Relaxed structures from a DFT study of Sb on Si's site at the Frank partial of interstitial type in Si (Fd-3m)

They can include metastable forms and reference structures, such as a clean host or a free molecule. Learned potentials proposed many of the starting structures, and made any amorphous part.

The defect in the dipole's cell (SbSi623, charge -1), relaxed in r2SCAN:
624
Lattice="20.0514 -20.3168 -0.0005 20.2121 20.3168 -0.0013 0 0 15.3992" pbc="T T T"
Si 25.352 -12.394 0.02
Si 18.634 -9.758 0.017
Si 14.115 -9.127 0.002
Si 20.883 -9.018 0.039
Si 14.138 -6.742 0.042
Si 25.559 6.778 0.041
Si 18.808 9.022 0.039
Si 25.6 9.171 0.002
Si 21.059 9.769 0.017
Si 14.342 12.401 0.021
Si 25.368 -10.052 0.059
Si 27.654 -9.525 0.103
Si 27.652 -7.144 0.12
Si 20.906 -6.67 0.079
Si 29.919 -6.569 0.132
Si 23.184 -5.995 0.101
Si 16.368 -5.882 0.067
Si 23.216 -3.626 0.141
Si 16.383 -3.506 0.119
Si 11.805 -2.798 0.119
Si 18.657 -2.734 0.129
Si 21.03 2.744 0.129
Sb 27.957 2.749 0.107
Si 23.303 3.527 0.118
Si 16.452 3.609 0.141
Si 23.329 5.906 0.066
Si 16.499 5.984 0.1
Si 9.776 6.562 0.132
Si 18.779 6.671 0.079
Si 12.041 7.144 0.12
Si 12.041 9.524 0.103
Si 14.326 10.057 0.059
Si 29.94 -4.176 0.178
Si 25.5 -2.942 0.17
Si 18.706 -0.364 0.194
Si 20.978 0.374 0.194
Si 14.166 2.901 0.168
Si 9.756 4.167 0.176
Si 25.444 -0.538 0.288
Si 14.177 0.483 0.281
Si 11.919 -0.287 0.425
Si 27.726 0.024 0.458
Si 8.302 -1.335 1.47
Si 31.368 1.358 1.467
Si 6.015 -1.134 1.595
Si 33.659 1.154 1.599
Si 19.742 -19.145 1.748
Si 35.841 -1.941 1.736
Si 33.73 -1.109 1.655
Si 5.953 1.127 1.652
Si 3.842 1.956 1.736
Si 37.807 1.984 1.73
Si 22.09 18.349 1.728
Si 19.942 19.16 1.747
Si 17.551 -15.989 1.834
Si 6.402 -4.769 1.837
Si 8.518 -3.63 1.839
Si 33.312 4.801 1.843
Si 22.141 16.006 1.832
Si 24.113 -16.061 1.867
Si 19.747 -15.201 1.852
Si 26.438 -13.252 1.944
Si 13.064 -13.187 1.868
Si 19.742 -12.87 1.896
Si 15.248 -12.216 1.887
Si 21.978 -12.146 1.919
Si 15.259 -9.857 1.924
Si 10.806 -9.547 1.889
Si 17.49 -9.012 1.947
Si 10.871 -7.178 1.885
Si 33.333 -4.732 1.898
Si 35.629 -4.242 1.868
Si 31.204 3.661 1.855
Si 6.359 4.74 1.896
Si 28.832 7.232 1.886
Si 22.21 9.029 1.945
Si 28.902 9.601 1.889
Si 24.441 9.882 1.923
Si 17.715 12.156 1.918
Si 24.452 12.242 1.884
Si 19.951 12.883 1.895
Si 26.636 13.221 1.863
Si 13.256 13.259 1.945
Si 19.945 15.215 1.851
Si 28.74 -10.442 2.032
Si 22 -9.812 1.961
Si 24.277 -9.19 1.986
Si 31.004 -7.499 2.043
Si 24.298 -6.83 2.023
Si 17.51 -6.65 1.988
Si 12.979 -6.005 1.97
Si 19.772 -5.885 2.008
Si 12.975 -3.577 2.035
Si 19.921 5.894 2.007
Si 26.721 6.056 1.973
Si 13.11 6.211 2.048
Si 22.183 6.665 1.988
Si 15.391 6.83 2.022
Si 8.692 7.497 2.042
Si 15.416 9.193 1.986
Si 17.692 9.82 1.961
Si 10.956 10.44 2.032
Si 26.581 -6.218 2.05
Si 26.612 -3.816 2.09
Si 19.803 -3.522 2.051
Si 22.089 -2.8 2.071
Si 15.23 -2.722 2.051
Si 22.106 -0.424 2.129
Si 17.57 0.427 2.126
Si 24.427 2.724 2.058
Si 17.595 2.802 2.068
Si 10.792 3.16 2.136
Si 19.881 3.53 2.05
Si 13.07 3.805 2.083
Si 28.899 -3.202 2.152
Si 15.307 -0.33 2.179
Si 24.368 0.33 2.19
Si 26.642 3.64 2.154
Si 10.879 0.724 2.425
Si 28.818 -0.787 2.478
Si 8.828 -0.065 3.332
Si 30.863 0.079 3.332
Si 5.039 -1.928 3.542
Si 34.642 1.95 3.544
Si 32.535 -1.586 3.576
Si 2.884 -1.159 3.644
Si 36.797 1.176 3.643
Si 7.153 1.598 3.572
Si 20.756 -18.342 3.677
Si 36.841 -1.138 3.661
Si 2.842 1.155 3.661
Si 18.928 18.357 3.676
Si 20.824 -15.999 3.773
Si 23.042 -15.263 3.795
Si 16.462 -15.218 3.768
Si 16.415 -12.895 3.808
Si 23.071 -12.949 3.84
Si 18.631 -12.095 3.826
Si 11.949 -10.214 3.813
Si 9.719 -6.529 3.8
Si 5.196 -4.218 3.753
Si 9.742 -4.143 3.788
Si 32.248 -3.874 3.819
Si 7.443 3.883 3.817
Si 29.945 4.182 3.784
Si 34.506 4.242 3.76
Si 29.98 6.567 3.798
Si 32.103 7.74 3.794
Si 27.753 10.253 3.814
Si 21.065 12.111 3.824
Si 27.807 12.614 3.793
Si 23.281 12.916 3.804
Si 16.622 12.96 3.84
Si 23.239 15.239 3.763
Si 16.649 15.275 3.795
Si 18.866 16.013 3.771
Si 25.352 -12.395 3.87
Si 25.368 -10.053 3.909
Si 18.637 -9.754 3.868
Si 14.103 -9.146 3.852
Si 20.888 -9.011 3.889
Si 14.13 -6.755 3.891
Si 20.914 -6.661 3.93
Si 16.363 -5.889 3.917
Si 23.333 5.903 3.915
Si 16.499 5.984 3.95
Si 18.779 6.671 3.929
Si 25.564 6.785 3.896
Si 18.808 9.022 3.888
Si 25.599 9.178 3.852
Si 21.059 9.769 3.866
Si 14.326 10.058 3.909
Si 14.342 12.401 3.871
Si 27.654 -9.526 3.954
Si 27.653 -7.146 3.972
Si 29.921 -6.575 3.988
Si 23.193 -5.979 3.951
Si 29.94 -4.185 4.042
Si 23.234 -3.604 3.992
Si 16.38 -3.511 3.969
Si 25.52 -2.901 4.022
Si 11.805 -2.798 3.969
Si 18.654 -2.737 3.98
Si 18.704 -0.367 4.045
Si 20.975 0.372 4.047
Si 21.023 2.744 3.983
Si 27.896 2.808 3.996
Si 14.166 2.901 4.018
Si 23.295 3.523 3.979
Si 16.452 3.609 3.99
Si 9.756 4.167 4.026
Si 9.776 6.563 3.982
Si 12.041 7.144 3.97
Si 12.041 9.524 3.954
Si 25.505 -0.482 4.138
Si 14.177 0.482 4.131
Si 11.918 -0.287 4.275
Si 27.762 0.287 4.285
Si 8.302 -1.335 5.32
Si 31.38 1.354 5.324
Si 6.015 -1.134 5.444
Si 33.669 1.153 5.448
Si 33.734 -1.11 5.506
Si 5.953 1.127 5.502
Si 19.741 -19.144 5.597
Si 35.843 -1.942 5.587
Si 3.842 1.956 5.586
Si 37.805 1.985 5.579
Si 22.089 18.349 5.578
Si 19.941 19.16 5.597
Si 24.115 -16.061 5.716
Si 17.554 -15.989 5.686
Si 19.75 -15.2 5.703
Si 13.059 -13.194 5.715
Si 19.743 -12.868 5.746
Si 15.245 -12.22 5.736
Si 10.803 -9.557 5.738
Si 10.867 -7.184 5.734
Si 6.401 -4.768 5.688
Si 33.334 -4.731 5.747
Si 35.63 -4.243 5.718
Si 8.517 -3.63 5.689
Si 31.171 3.654 5.683
Si 6.359 4.74 5.746
Si 33.288 4.795 5.684
Si 28.829 7.217 5.733
Si 28.898 9.591 5.737
Si 24.45 12.243 5.734
Si 19.951 12.883 5.745
Si 26.634 13.222 5.713
Si 19.945 15.216 5.701
Si 22.14 16.007 5.681
Si 26.439 -13.252 5.794
Si 21.98 -12.144 5.768
Si 15.257 -9.861 5.774
Si 22.003 -9.809 5.811
Si 24.28 -9.186 5.836
Si 17.488 -9.013 5.796
Si 17.511 -6.651 5.838
Si 12.977 -6.011 5.82
Si 26.723 6.034 5.819
Si 22.184 6.665 5.837
Si 22.209 9.028 5.794
Si 15.416 9.193 5.836
Si 17.692 9.82 5.81
Si 24.439 9.884 5.773
Si 17.715 12.156 5.768
Si 13.256 13.259 5.796
Si 28.74 -10.442 5.882
Si 31.005 -7.5 5.897
Si 24.303 -6.823 5.873
Si 26.584 -6.208 5.899
Si 19.773 -5.883 5.858
Si 26.62 -3.801 5.937
Si 12.973 -3.58 5.884
Si 19.806 -3.52 5.9
Si 22.092 -2.794 5.92
Si 15.228 -2.725 5.901
Si 24.462 2.734 5.901
Si 17.592 2.802 5.919
Si 19.877 3.53 5.903
Si 26.715 3.6 5.894
Si 13.069 3.804 5.933
Si 19.921 5.894 5.857
Si 13.11 6.21 5.897
Si 15.39 6.83 5.872
Si 8.692 7.496 5.892
Si 10.957 10.439 5.884
Si 28.899 -3.157 5.99
Si 22.116 -0.419 5.977
Si 15.305 -0.332 6.029
Si 24.379 0.341 6.033
Si 17.568 0.426 5.977
Si 10.791 3.159 5.986
Si 28.809 -0.717 6.284
Si 10.879 0.724 6.275
Si 8.828 -0.064 7.182
Si 30.858 0.081 7.186
Si 5.039 -1.927 7.392
Si 32.533 -1.583 7.425
Si 7.153 1.598 7.422
Si 34.644 1.948 7.396
Si 20.755 -18.341 7.527
Si 2.883 -1.159 7.494
Si 36.842 -1.138 7.511
Si 2.841 1.155 7.511
Si 36.799 1.177 7.494
Si 18.928 18.357 7.527
Si 20.829 -15.999 7.622
Si 23.046 -15.262 7.644
Si 16.451 -15.22 7.614
Si 9.718 -6.532 7.65
Si 5.195 -4.216 7.603
Si 9.74 -4.145 7.637
Si 29.947 4.174 7.632
Si 34.491 4.239 7.6
Si 29.979 6.562 7.647
Si 32.102 7.737 7.643
Si 27.804 12.611 7.642
Si 23.238 15.241 7.612
Si 16.65 15.274 7.645
Si 18.867 16.013 7.622
Si 16.413 -12.897 7.656
Si 23.073 -12.948 7.69
Si 25.353 -12.393 7.719
Si 18.63 -12.095 7.675
Si 11.948 -10.217 7.665
Si 18.637 -9.754 7.717
Si 14.103 -9.147 7.702
Si 20.888 -9.011 7.738
Si 14.13 -6.756 7.742
Si 32.249 -3.871 7.668
Si 7.443 3.883 7.668
Si 25.567 6.778 7.739
Si 18.808 9.023 7.738
Si 25.596 9.172 7.7
Si 21.058 9.769 7.716
Si 27.751 10.248 7.663
Si 21.065 12.111 7.674
Si 14.343 12.401 7.721
Si 23.279 12.919 7.654
Si 16.623 12.96 7.69
Si 25.37 -10.05 7.758
Si 27.656 -9.522 7.803
Si 27.654 -7.141 7.82
Si 20.915 -6.66 7.779
Si 29.919 -6.559 7.833
Si 23.195 -5.976 7.8
Si 16.363 -5.889 7.766
Si 23.237 -3.601 7.841
Si 16.38 -3.511 7.818
Si 11.804 -2.801 7.819
Si 18.656 -2.736 7.829
Si 21.033 2.746 7.828
Si 27.89 2.815 7.816
Si 23.309 3.523 7.817
Si 16.448 3.609 7.84
Si 23.334 5.904 7.765
Si 16.498 5.984 7.8
Si 9.776 6.562 7.832
Si 18.778 6.671 7.778
Si 12.042 7.142 7.82
Si 12.042 9.522 7.803
Si 14.326 10.058 7.759
Si 29.937 -4.161 7.879
Si 25.523 -2.894 7.869
Si 18.706 -0.365 7.893
Si 20.979 0.375 7.893
Si 14.164 2.9 7.868
Si 9.756 4.166 7.876
Si 25.511 -0.475 7.983
Si 14.175 0.481 7.981
Si 11.917 -0.288 8.125
Si 27.766 0.299 8.13
Si 8.302 -1.335 9.169
Si 31.381 1.358 9.173
Si 6.015 -1.134 9.295
Si 33.668 1.153 9.299
Si 19.741 -19.145 9.448
Si 35.841 -1.942 9.437
Si 33.731 -1.109 9.356
Si 5.952 1.127 9.352
Si 3.842 1.956 9.436
Si 37.806 1.985 9.43
Si 22.089 18.349 9.429
Si 19.942 19.16 9.447
Si 17.555 -15.989 9.529
Si 19.75 -15.2 9.549
Si 6.4 -4.767 9.537
Si 8.516 -3.63 9.539
Si 31.172 3.656 9.533
Si 33.289 4.796 9.534
Si 22.141 16.006 9.533
Si 24.114 -16.061 9.567
Si 26.439 -13.252 9.643
Si 13.059 -13.193 9.564
Si 19.744 -12.868 9.595
Si 15.245 -12.219 9.585
Si 21.981 -12.144 9.617
Si 15.258 -9.86 9.624
Si 10.803 -9.556 9.589
Si 17.489 -9.012 9.645
Si 10.867 -7.183 9.585
Si 33.334 -4.73 9.596
Si 35.63 -4.243 9.567
Si 6.359 4.74 9.596
Si 28.829 7.218 9.581
Si 22.208 9.029 9.644
Si 28.898 9.592 9.587
Si 24.438 9.886 9.619
Si 17.715 12.156 9.618
Si 24.449 12.245 9.582
Si 19.951 12.883 9.595
Si 26.633 13.223 9.562
Si 13.256 13.26 9.645
Si 19.945 15.215 9.551
Si 28.74 -10.442 9.731
Si 22.003 -9.809 9.66
Si 24.28 -9.185 9.685
Si 31.005 -7.498 9.738
Si 24.303 -6.822 9.721
Si 17.511 -6.65 9.687
Si 26.585 -6.207 9.747
Si 12.977 -6.011 9.67
Si 19.773 -5.883 9.707
Si 12.973 -3.58 9.734
Si 19.807 -3.52 9.75
Si 15.228 -2.725 9.75
Si 24.462 2.734 9.748
Si 19.878 3.53 9.746
Si 26.715 3.6 9.719
Si 19.921 5.894 9.706
Si 26.723 6.035 9.667
Si 13.11 6.21 9.748
Si 22.184 6.665 9.686
Si 15.39 6.83 9.721
Si 8.692 7.497 9.741
Si 15.416 9.193 9.686
Si 17.693 9.82 9.661
Si 10.957 10.441 9.73
Si 26.621 -3.8 9.783
Si 28.899 -3.153 9.839
Si 22.093 -2.794 9.768
Si 22.116 -0.419 9.825
Si 17.569 0.426 9.825
Si 17.592 2.802 9.767
Si 10.791 3.159 9.836
Si 13.07 3.804 9.784
Si 15.305 -0.332 9.878
Si 24.378 0.341 9.877
Si 28.808 -0.713 10.13
Si 10.879 0.723 10.125
Si 8.828 -0.065 11.032
Si 30.857 0.085 11.037
Si 5.039 -1.928 11.242
Si 34.643 1.95 11.247
Si 32.529 -1.583 11.275
Si 2.884 -1.159 11.344
Si 36.797 1.176 11.345
Si 7.153 1.598 11.272
Si 20.755 -18.342 11.377
Si 36.84 -1.139 11.361
Si 2.842 1.155 11.361
Si 34.51 4.243 11.439
Si 18.927 18.357 11.377
Si 20.824 -15.999 11.471
Si 23.042 -15.263 11.494
Si 16.465 -15.217 11.459
Si 16.417 -12.894 11.504
Si 23.071 -12.949 11.539
Si 18.632 -12.094 11.523
Si 11.948 -10.213 11.516
Si 9.719 -6.528 11.5
Si 5.196 -4.218 11.454
Si 9.742 -4.143 11.487
Si 32.25 -3.872 11.518
Si 7.443 3.883 11.518
Si 29.946 4.183 11.478
Si 29.98 6.57 11.497
Si 32.104 7.742 11.491
Si 25.598 9.181 11.546
Si 27.752 10.255 11.511
Si 21.065 12.111 11.524
Si 27.806 12.616 11.491
Si 23.281 12.916 11.506
Si 16.622 12.96 11.54
Si 23.239 15.239 11.463
Si 16.649 15.275 11.495
Si 18.866 16.013 11.472
Si 25.352 -12.394 11.569
Si 25.368 -10.052 11.607
Si 18.638 -9.753 11.566
Si 14.103 -9.145 11.551
Si 20.889 -9.011 11.587
Si 14.131 -6.754 11.592
Si 20.915 -6.66 11.628
Si 23.194 -5.978 11.649
Si 16.363 -5.889 11.616
Si 27.893 2.809 11.637
Si 23.332 5.904 11.615
Si 16.499 5.984 11.649
Si 18.779 6.671 11.628
Si 25.561 6.79 11.579
Si 18.808 9.022 11.588
Si 21.059 9.769 11.566
Si 14.326 10.058 11.608
Si 14.342 12.401 11.57
Si 27.654 -9.525 11.652
Si 27.653 -7.145 11.667
Si 29.92 -6.57 11.677
Si 29.94 -4.179 11.717
Si 23.236 -3.603 11.69
Si 16.38 -3.51 11.668
Si 25.522 -2.9 11.717
Si 11.805 -2.798 11.669
Si 18.655 -2.737 11.678
Si 18.705 -0.366 11.743
Si 20.977 0.372 11.741
Si 21.023 2.744 11.674
Si 14.166 2.901 11.718
Si 23.295 3.523 11.656
Si 16.452 3.609 11.69
Si 9.756 4.167 11.726
Si 9.776 6.563 11.681
Si 12.041 7.144 11.669
Si 12.041 9.525 11.652
Si 25.505 -0.481 11.828
Si 14.177 0.482 11.831
Si 11.918 -0.287 11.974
Si 27.757 0.291 11.978
Si 8.303 -1.335 13.019
Si 31.378 1.357 13.029
Si 6.015 -1.134 13.144
Si 33.729 -1.11 13.206
Si 5.953 1.127 13.202
Si 33.667 1.152 13.15
Si 19.741 -19.145 13.298
Si 35.84 -1.942 13.287
Si 3.843 1.956 13.286
Si 37.805 1.985 13.28
Si 31.216 3.668 13.35
Si 22.09 18.349 13.278
Si 19.942 19.16 13.296
Si 24.113 -16.061 13.416
Si 17.551 -15.989 13.382
Si 19.747 -15.201 13.401
Si 13.067 -13.183 13.41
Si 19.742 -12.869 13.445
Si 15.251 -12.214 13.433
Si 10.805 -9.546 13.439
Si 10.871 -7.178 13.434
Si 6.402 -4.769 13.387
Si 33.333 -4.731 13.446
Si 35.629 -4.243 13.417
Si 8.518 -3.63 13.389
Si 26.637 3.659 13.449
Si 6.358 4.74 13.446
Si 33.319 4.807 13.372
Si 28.832 7.236 13.427
Si 28.9 9.604 13.435
Si 24.452 12.241 13.434
Si 19.951 12.883 13.445
Si 26.636 13.221 13.413
Si 19.945 15.215 13.401
Si 22.141 16.006 13.382
Si 26.438 -13.251 13.493
Si 21.979 -12.146 13.467
Si 15.261 -9.856 13.473
Si 22.001 -9.811 13.51
Si 24.279 -9.189 13.534
Si 17.491 -9.011 13.494
Si 17.511 -6.649 13.537
Si 12.979 -6.005 13.52
Si 26.718 6.069 13.511
Si 22.183 6.665 13.535
Si 22.21 9.029 13.494
Si 15.416 9.193 13.535
Si 17.692 9.82 13.51
Si 24.441 9.881 13.472
Si 17.715 12.156 13.468
Si 13.255 13.259 13.494
Si 28.74 -10.442 13.58
Si 31.004 -7.498 13.59
Si 24.3 -6.827 13.57
Si 26.583 -6.214 13.596
Si 19.772 -5.884 13.556
Si 26.619 -3.809 13.63
Si 12.975 -3.577 13.584
Si 19.804 -3.521 13.599
Si 22.089 -2.8 13.617
Si 15.23 -2.723 13.6
Si 24.43 2.727 13.591
Si 17.595 2.802 13.618
Si 19.881 3.53 13.598
Si 13.07 3.805 13.633
Si 19.92 5.894 13.556
Si 13.11 6.21 13.597
Si 15.391 6.83 13.571
Si 8.692 7.497 13.591
Si 10.956 10.441 13.581
Si 28.908 -3.188 13.675
Si 22.109 -0.423 13.675
Si 15.306 -0.33 13.728
Si 24.373 0.329 13.724
Si 17.57 0.427 13.675
Si 10.792 3.16 13.686
Si 28.82 -0.765 13.956
Si 10.879 0.724 13.975
Si 8.828 -0.065 14.882
Si 30.847 0.077 14.885
Si 5.04 -1.928 15.091
Si 32.527 -1.584 15.125
Si 7.154 1.598 15.122
Si 34.642 1.947 15.097
Si 20.756 -18.342 15.227
Si 2.884 -1.159 15.193
Si 36.842 -1.139 15.21
Si 2.842 1.155 15.21
Si 36.798 1.176 15.195
Si 18.928 18.357 15.226
Si 20.825 -15.999 15.322
Si 23.042 -15.262 15.344
Si 16.455 -15.221 15.313
Si 9.72 -6.529 15.35
Si 5.197 -4.218 15.303
Si 9.743 -4.144 15.337
Si 34.498 4.238 15.3
Si 30.133 4.326 15.318
Si 30.017 6.663 15.345
Si 32.136 7.786 15.342
Si 27.809 12.612 15.343
Si 23.239 15.239 15.312
Si 16.649 15.275 15.345
Si 18.866 16.013 15.321
Si 16.412 -12.898 15.356
Si 23.071 -12.949 15.389
Si 18.628 -12.098 15.374
Si 11.966 -10.182 15.364
Si 32.25 -3.873 15.369
Si 7.443 3.883 15.367
Si 27.752 10.249 15.364
Si 21.066 12.111 15.374
Si 23.281 12.916 15.355
Si 16.622 12.96 15.39
